Relaxed structures: V(110) on HfO2(110) (polar orthorhombic hafnia structure)

The metal film is strained to fit the substrate, and the learned potential PET-MAD placed it. DFT then relaxed the substrate's upper half and the film's two nearest planes, with the rest of the film rigid.

The substrate's slab alone (12 Hf and 24 O atoms), relaxed in r2SCAN+rVV10:
36
Lattice="0 5.0449 0 -7.2482 0 0 0 0 29.0804" pbc="T T F"
O -2.454 1.201 5.5
O -6.848 3.395 5.515
O -2.361 3.814 5.672
Hf -4.039 0.007 5.947
O -5.944 0.827 6.04
Hf -0.706 4.971 5.973
O -4.441 3.233 6.797
Hf -6.286 2.542 7.247
Hf -2.484 2.509 7.228
O -0.796 1.267 7.596
O -3.631 0.718 7.706
O -0.757 3.81 7.702
O -5.897 1.255 9.059
O -3.083 3.217 9.101
O -5.811 3.787 9.154
Hf -0.362 0.016 9.394
Hf -4.152 5.023 9.566
O -2.184 0.693 9.977
O -0.677 3.215 10.413
Hf -5.964 2.501 10.815
Hf -2.507 2.54 10.987
O -4.307 1.265 11.227
O -7.035 0.695 11.28
O -4.221 3.778 11.321
O -2.113 1.29 12.679
O -6.484 3.242 12.676
O -2.074 3.791 12.784
Hf -3.831 0.022 13.134
Hf -0.384 5.033 13.153
O -5.676 0.713 13.584
O -4.173 3.352 14.342
Hf -6.078 2.53 14.434
Hf -2.164 2.451 14.407
O -0.508 1.293 14.709
O -3.27 0.875 14.865
O -0.415 3.726 14.881

The strained film alone (24 V atoms), relaxed in r2SCAN+rVV10:
24
Lattice="0 5.0449 0 -7.2482 0 0 0 0 29.0804" pbc="T T F"
V -0.063 0.318 17.04
V -4.896 1.159 17.04
V -2.48 1.999 17.04
V -0.063 2.84 17.04
V -4.896 3.681 17.04
V -2.479 4.522 17.04
V -3.689 0.318 19.074
V -1.273 1.158 19.074
V -6.105 1.999 19.074
V -3.689 2.84 19.074
V -1.273 3.681 19.074
V -6.105 4.522 19.074
V -0.065 0.318 21.181
V -4.897 1.159 21.181
V -2.481 1.999 21.181
V -0.065 2.84 21.181
V -4.897 3.681 21.181
V -2.481 4.522 21.181
V -3.689 0.318 23.285
V -1.273 1.159 23.285
V -6.105 1.999 23.285
V -3.689 2.84 23.285
V -1.273 3.681 23.285
V -6.105 4.522 23.285
